Relaxed structures from a DFT study of Al(iPr-amd) adsorbed on Co(0001)

They can include metastable forms and reference structures, such as a clean host or a free molecule. Learned potentials proposed many of the starting structures, and made any amorphous part.

A slab (AlC8Co100H17N2, net moment 164.3 μB), relaxed in rev-vdW-DF2 with the first 50 atoms held:
128
Lattice="12.3913 0 0 -6.1956 10.7311 0 0 0 25" pbc="T T F"
Co 0 1.431 6
Co 2.478 1.431 6
Co 4.956 1.431 6
Co 7.435 1.431 6
Co 9.913 1.431 6
Co -1.239 3.577 6
Co 1.239 3.577 6
Co 3.717 3.577 6
Co 6.196 3.577 6
Co 8.674 3.577 6
Co -2.478 5.723 6
Co 0 5.723 6
Co 2.478 5.723 6
Co 4.957 5.723 6
Co 7.435 5.723 6
Co -3.717 7.87 6
Co -1.239 7.87 6
Co 1.239 7.87 6
Co 3.717 7.87 6
Co 6.196 7.87 6
Co -4.957 10.016 6
Co -2.478 10.016 6
Co 0 10.016 6
Co 2.478 10.016 6
Co 4.957 10.016 6
Co 1.239 0.715 8.001
Co 3.717 0.715 8.001
Co 6.196 0.715 8.001
Co 8.674 0.715 8.001
Co 11.152 0.715 8.001
Co 0 2.862 8.001
Co 2.478 2.862 8.001
Co 4.957 2.862 8.001
Co 7.435 2.862 8.001
Co 9.913 2.862 8.001
Co -1.239 5.008 8.001
Co 1.239 5.008 8.001
Co 3.717 5.008 8.001
Co 6.196 5.008 8.001
Co 8.674 5.008 8.001
Co -2.478 7.154 8.001
Co 0 7.154 8.001
Co 2.478 7.154 8.001
Co 4.957 7.154 8.001
Co 7.435 7.154 8.001
Co -3.717 9.3 8.001
Co -1.239 9.3 8.001
Co 1.239 9.3 8.001
Co 3.717 9.3 8.001
Co 6.196 9.3 8.001
Co -0.002 1.431 10.048
Co 2.474 1.432 10.038
Co 4.959 1.425 10.046
Co 7.438 1.431 10.038
Co 9.914 1.43 10.049
Co 3.715 3.577 10.044
Co 6.198 3.576 10.041
Co -2.477 5.723 10.048
Co 0 5.724 10.049
Co 2.478 5.724 10.047
Co 4.956 5.723 10.046
Co 7.435 5.723 10.045
Co -3.719 7.869 10.044
Co 1.241 7.87 10.046
Co 3.717 7.87 10.048
Co 6.195 7.87 10.046
Co -4.958 10.017 10.048
Co -2.477 10.011 10.035
Co 0 10.012 10.037
Co 4.956 10.016 10.048
Co -1.239 3.577 10.05
Co 1.24 3.577 10.051
Co 8.672 3.576 10.051
Co -1.239 7.874 10.052
Co 2.479 10.016 10.05
Co 1.241 0.718 11.99
Co 3.694 0.724 11.985
Co 6.217 0.717 11.995
Co 8.668 0.718 11.994
Co 11.151 0.716 11.991
Co -0.002 2.863 11.992
Co 2.482 2.854 12.001
Co 4.949 2.851 11.991
Co 7.424 2.852 11.996
Co 9.91 2.863 11.991
Co -1.24 5.01 11.992
Co 1.237 5.01 11.991
Co 3.717 5.003 11.984
Co 6.193 5.003 11.98
Co 8.674 5.011 11.987
Co -2.48 7.159 11.984
Co -0.001 7.159 11.984
Co 2.477 7.156 11.989
Co 4.956 7.155 11.987
Co 7.433 7.155 11.986
Co -3.716 9.308 11.983
Co -1.239 9.328 11.999
Co 1.235 9.308 11.99
Co 3.716 9.301 11.99
Co 6.194 9.301 11.988
Al 5.002 1.127 14.02
H 6.506 4.272 14.45
H -1.344 8.429 14.421
H 3.915 4.553 14.574
H -3.752 9.381 14.707
C -1.241 8.454 15.521
N 4.554 0.129 15.626
N 5.056 2.273 15.591
C 6.507 4.243 15.554
C 3.992 4.497 15.674
H -0.177 8.604 15.755
C -3.589 9.359 15.798
H 7.374 3.642 15.868
H 6.636 5.274 15.915
H -1.556 7.47 15.9
H 3.052 4.066 16.05
C 5.201 3.645 16.071
H 4.09 5.524 16.058
C -2.104 9.565 16.114
H -3.939 8.386 16.174
H -4.207 10.154 16.243
C 4.613 1.257 16.344
H 5.259 3.62 17.175
H -1.971 9.537 17.211
C 4.228 1.396 17.787
H 3.524 2.23 17.909
H 3.763 0.484 18.174
H 5.116 1.623 18.396

A slab (AlC8Co100H17N2, net moment 164.5 μB), relaxed in rev-vdW-DF2 with the first 50 atoms held:
128
Lattice="12.3913 0 0 -6.1956 10.7311 0 0 0 25" pbc="T T F"
Co 0 1.431 6
Co 2.478 1.431 6
Co 4.956 1.431 6
Co 7.435 1.431 6
Co 9.913 1.431 6
Co -1.239 3.577 6
Co 1.239 3.577 6
Co 3.717 3.577 6
Co 6.196 3.577 6
Co 8.674 3.577 6
Co -2.478 5.723 6
Co 0 5.723 6
Co 2.478 5.723 6
Co 4.957 5.723 6
Co 7.435 5.723 6
Co -3.717 7.87 6
Co -1.239 7.87 6
Co 1.239 7.87 6
Co 3.717 7.87 6
Co 6.196 7.87 6
Co -4.957 10.016 6
Co -2.478 10.016 6
Co 0 10.016 6
Co 2.478 10.016 6
Co 4.957 10.016 6
Co 1.239 0.715 8.001
Co 3.717 0.715 8.001
Co 6.196 0.715 8.001
Co 8.674 0.715 8.001
Co 11.152 0.715 8.001
Co 0 2.862 8.001
Co 2.478 2.862 8.001
Co 4.957 2.862 8.001
Co 7.435 2.862 8.001
Co 9.913 2.862 8.001
Co -1.239 5.008 8.001
Co 1.239 5.008 8.001
Co 3.717 5.008 8.001
Co 6.196 5.008 8.001
Co 8.674 5.008 8.001
Co -2.478 7.154 8.001
Co 0 7.154 8.001
Co 2.478 7.154 8.001
Co 4.957 7.154 8.001
Co 7.435 7.154 8.001
Co -3.717 9.3 8.001
Co -1.239 9.3 8.001
Co 1.239 9.3 8.001
Co 3.717 9.3 8.001
Co 6.196 9.3 8.001
Co 0 1.431 10.049
Co 2.478 1.431 10.049
Co 4.956 1.431 10.049
Co 7.435 1.432 10.05
Co 9.914 1.432 10.05
Co -1.237 3.579 10.048
Co 1.239 3.577 10.049
Co 3.716 3.576 10.049
Co 8.674 3.576 10.043
Co -2.479 5.721 10.037
Co 0 5.723 10.049
Co 2.478 5.723 10.048
Co 4.955 5.72 10.048
Co 7.432 5.717 10.035
Co -3.716 7.873 10.031
Co -1.234 7.873 10.035
Co 3.716 7.869 10.049
Co 6.19 7.872 10.035
Co -4.954 10.018 10.046
Co -2.478 10.017 10.05
Co 6.193 3.577 10.051
Co 1.239 7.869 10.05
Co 0 10.017 10.05
Co 2.478 10.016 10.05
Co 4.957 10.017 10.05
Co 1.238 0.712 11.991
Co 3.714 0.712 11.99
Co 6.194 0.718 11.992
Co 8.674 0.718 11.993
Co 11.152 0.717 11.993
Co -0.005 2.864 11.988
Co 2.475 2.862 11.991
Co 4.955 2.864 11.991
Co 7.436 2.867 11.993
Co 9.907 2.868 11.989
Co -1.258 5.02 12
Co 1.234 5.01 11.988
Co 3.717 5.009 11.991
Co 6.205 5.014 12.004
Co 8.664 5.004 11.994
Co 7.421 7.149 11.957
Co -2.457 7.171 11.976
Co -0.007 7.157 11.994
Co 2.477 7.154 11.992
Co 4.956 7.154 11.986
Co -3.715 9.283 11.996
Co -1.241 9.298 11.996
Co 1.239 9.302 11.993
Co 3.718 9.302 11.993
Co 6.198 9.297 11.988
Al -3.582 6.524 13.973
H 6.718 8.866 14.451
H -1.11 4.303 14.721
H 9.003 3.124 14.988
H 5.13 7.171 15.293
N 7.818 7.425 15.357
C 6.839 8.496 15.493
N -3.182 5.759 15.69
C -1.11 4.485 15.809
H 4.723 8.819 15.824
C 5.457 8.006 15.932
H -4.06 10.018 15.917
H -0.533 5.402 15.999
C 9.046 3.333 16.069
H -5.738 10.524 16.232
H -0.598 3.637 16.287
C -2.542 4.614 16.325
C 8.315 6.583 16.27
C -5.032 9.683 16.308
H 8.013 3.426 16.435
H 9.516 2.471 16.567
H 5.44 7.671 16.98
H -2.503 4.792 17.416
H -4.911 9.438 17.375
C 7.953 6.517 17.722
H 7.401 5.587 17.926
H 7.334 7.365 18.023
H -3.528 6.501 18.338

A slab (AlC8Co100H17N2, net moment 164.4 μB), relaxed in rev-vdW-DF2 with the first 50 atoms held:
128
Lattice="12.3913 0 0 -6.1956 10.7311 0 0 0 25" pbc="T T F"
Co 0 1.431 6
Co 2.478 1.431 6
Co 4.956 1.431 6
Co 7.435 1.431 6
Co 9.913 1.431 6
Co -1.239 3.577 6
Co 1.239 3.577 6
Co 3.717 3.577 6
Co 6.196 3.577 6
Co 8.674 3.577 6
Co -2.478 5.723 6
Co 0 5.723 6
Co 2.478 5.723 6
Co 4.957 5.723 6
Co 7.435 5.723 6
Co -3.717 7.87 6
Co -1.239 7.87 6
Co 1.239 7.87 6
Co 3.717 7.87 6
Co 6.196 7.87 6
Co -4.957 10.016 6
Co -2.478 10.016 6
Co 0 10.016 6
Co 2.478 10.016 6
Co 4.957 10.016 6
Co 1.239 0.715 8.001
Co 3.717 0.715 8.001
Co 6.196 0.715 8.001
Co 8.674 0.715 8.001
Co 11.152 0.715 8.001
Co 0 2.862 8.001
Co 2.478 2.862 8.001
Co 4.957 2.862 8.001
Co 7.435 2.862 8.001
Co 9.913 2.862 8.001
Co -1.239 5.008 8.001
Co 1.239 5.008 8.001
Co 3.717 5.008 8.001
Co 6.196 5.008 8.001
Co 8.674 5.008 8.001
Co -2.478 7.154 8.001
Co 0 7.154 8.001
Co 2.478 7.154 8.001
Co 4.957 7.154 8.001
Co 7.435 7.154 8.001
Co -3.717 9.3 8.001
Co -1.239 9.3 8.001
Co 1.239 9.3 8.001
Co 3.717 9.3 8.001
Co 6.196 9.3 8.001
Co -0.001 1.431 10.047
Co 2.476 1.431 10.044
Co 4.956 1.43 10.047
Co 7.435 1.43 10.049
Co 9.913 1.432 10.049
Co -1.24 3.578 10.047
Co 1.238 3.578 10.045
Co 3.717 3.577 10.044
Co 6.195 3.578 10.046
Co 8.674 3.579 10.048
Co -2.476 5.725 10.049
Co 0 5.723 10.049
Co 2.476 5.724 10.047
Co 4.953 5.725 10.044
Co 7.435 5.725 10.043
Co -3.714 7.868 10.042
Co 1.238 7.869 10.048
Co 3.716 7.87 10.05
Co 6.195 7.869 10.039
Co -4.957 10.015 10.041
Co -2.478 10.015 10.042
Co -0.001 10.014 10.048
Co 2.477 10.015 10.049
Co 4.953 10.017 10.038
Co -1.239 7.867 10.05
Co 1.236 0.696 11.994
Co 3.714 0.71 11.983
Co 6.194 0.716 11.99
Co 8.672 0.717 11.992
Co 11.151 0.711 11.992
Co -0.003 2.861 11.982
Co 2.477 2.861 11.981
Co 4.954 2.862 11.987
Co 7.432 2.862 11.989
Co 9.912 2.864 11.99
Co -1.242 5.01 11.99
Co 1.238 5.008 11.989
Co 3.716 5.009 11.982
Co 6.195 5.013 11.98
Co 8.67 5.013 11.987
Co -2.489 7.162 12.003
Co -0.003 7.155 11.991
Co 2.479 7.155 11.988
Co 4.968 7.165 11.995
Co 7.441 7.159 11.991
Co -3.709 9.295 11.994
Co -1.245 9.3 11.991
Co 1.236 9.3 11.991
Co 3.72 9.302 11.995
Co 6.172 9.309 11.991
Al 7.31 8.743 14.018
H 1.547 1.426 14.415
H 5.397 5.834 14.471
H 7.92 5.215 14.623
H 3.873 0.269 14.669
C 1.456 1.408 15.517
C 5.388 5.889 15.574
N 7.094 7.641 15.604
N -4.535 9.707 15.616
C 7.845 5.296 15.721
C 3.725 0.312 15.761
H 0.387 1.345 15.764
H 1.855 2.362 15.892
H 4.61 6.61 15.866
H 5.113 4.894 15.953
C 2.234 0.229 16.097
H 4.158 1.256 16.125
H 7.606 4.297 16.118
H 8.831 5.601 16.102
C 6.76 6.308 16.099
H -1.913 10.204 16.204
C -4.755 8.611 16.354
H 2.119 0.267 17.196
H 6.697 6.356 17.201
C -4.439 8.461 17.812
H -3.897 7.522 17.986
H -3.829 9.291 18.182
H 7.022 8.421 18.399

A slab (AlC8Co100H17N2, net moment 164.4 μB), relaxed in rev-vdW-DF2 with the first 50 atoms held:
128
Lattice="12.3913 0 0 -6.1956 10.7311 0 0 0 25" pbc="T T F"
Co 0 1.431 6
Co 2.478 1.431 6
Co 4.956 1.431 6
Co 7.435 1.431 6
Co 9.913 1.431 6
Co -1.239 3.577 6
Co 1.239 3.577 6
Co 3.717 3.577 6
Co 6.196 3.577 6
Co 8.674 3.577 6
Co -2.478 5.723 6
Co 0 5.723 6
Co 2.478 5.723 6
Co 4.957 5.723 6
Co 7.435 5.723 6
Co -3.717 7.87 6
Co -1.239 7.87 6
Co 1.239 7.87 6
Co 3.717 7.87 6
Co 6.196 7.87 6
Co -4.957 10.016 6
Co -2.478 10.016 6
Co 0 10.016 6
Co 2.478 10.016 6
Co 4.957 10.016 6
Co 1.239 0.715 8.001
Co 3.717 0.715 8.001
Co 6.196 0.715 8.001
Co 8.674 0.715 8.001
Co 11.152 0.715 8.001
Co 0 2.862 8.001
Co 2.478 2.862 8.001
Co 4.957 2.862 8.001
Co 7.435 2.862 8.001
Co 9.913 2.862 8.001
Co -1.239 5.008 8.001
Co 1.239 5.008 8.001
Co 3.717 5.008 8.001
Co 6.196 5.008 8.001
Co 8.674 5.008 8.001
Co -2.478 7.154 8.001
Co 0 7.154 8.001
Co 2.478 7.154 8.001
Co 4.957 7.154 8.001
Co 7.435 7.154 8.001
Co -3.717 9.3 8.001
Co -1.239 9.3 8.001
Co 1.239 9.3 8.001
Co 3.717 9.3 8.001
Co 6.196 9.3 8.001
Co 0 1.432 10.05
Co 2.478 1.433 10.048
Co 9.912 1.433 10.048
Co -1.239 3.578 10.049
Co 1.239 3.578 10.048
Co 3.718 3.577 10.048
Co 8.675 3.576 10.049
Co -2.478 5.723 10.049
Co 0 5.723 10.049
Co 2.479 5.724 10.046
Co 4.958 5.72 10.041
Co 7.436 5.716 10.031
Co -3.71 7.875 10.032
Co -1.236 7.868 10.048
Co 1.239 7.869 10.049
Co 3.715 7.873 10.042
Co 6.2 7.873 10.037
Co -4.949 10.019 10.034
Co 4.952 10.021 10.032
Co 4.956 1.43 10.051
Co 7.434 1.43 10.051
Co 6.195 3.577 10.053
Co -2.482 10.014 10.056
Co -0.001 10.015 10.051
Co 2.478 10.015 10.053
Co 1.234 0.71 11.991
Co 3.712 0.712 11.991
Co 6.192 0.715 11.994
Co 8.672 0.715 11.992
Co 11.151 0.712 11.992
Co -0.001 2.863 11.99
Co 2.477 2.863 11.991
Co 4.954 2.863 11.994
Co 7.432 2.862 11.993
Co 9.912 2.863 11.991
Co -1.241 5.01 11.99
Co 1.24 5.01 11.99
Co 3.721 5.013 11.984
Co 6.198 5.019 11.999
Co 8.669 5.011 11.991
Co 7.447 7.128 11.965
Co -2.488 7.156 11.99
Co 0 7.155 11.992
Co 2.484 7.157 11.986
Co 4.967 7.159 11.978
Co -3.747 9.286 12.007
Co -1.246 9.298 11.991
Co 1.237 9.299 11.994
Co 3.727 9.299 11.998
Co 6.179 9.326 11.975
Al 6.567 8.09 13.98
H 3.807 6.609 14.511
H -3.126 10.068 14.7
H -2.455 7.592 14.986
H 5.105 4.696 15.381
N 5.468 7.373 15.387
C 4.202 6.666 15.547
N 7.407 8.36 15.691
C -3.295 10.114 15.79
H 3.414 4.685 15.934
H 3.064 8.473 15.944
H 2.13 0.145 15.979
C 4.373 5.219 16.016
C -2.649 7.686 16.067
H 2.191 6.961 16.296
C 6.4 7.697 16.29
C -3.727 8.746 16.318
H -2.354 10.434 16.259
H -2.962 6.698 16.44
C 3.171 7.458 16.355
H -1.705 7.963 16.56
H 4.709 5.151 17.062
H 3.444 7.541 17.418
H -3.889 8.832 17.409
C 6.381 7.38 17.755
H 7.186 6.669 17.994
H 5.427 6.946 18.062
H 6.564 8.293 18.341
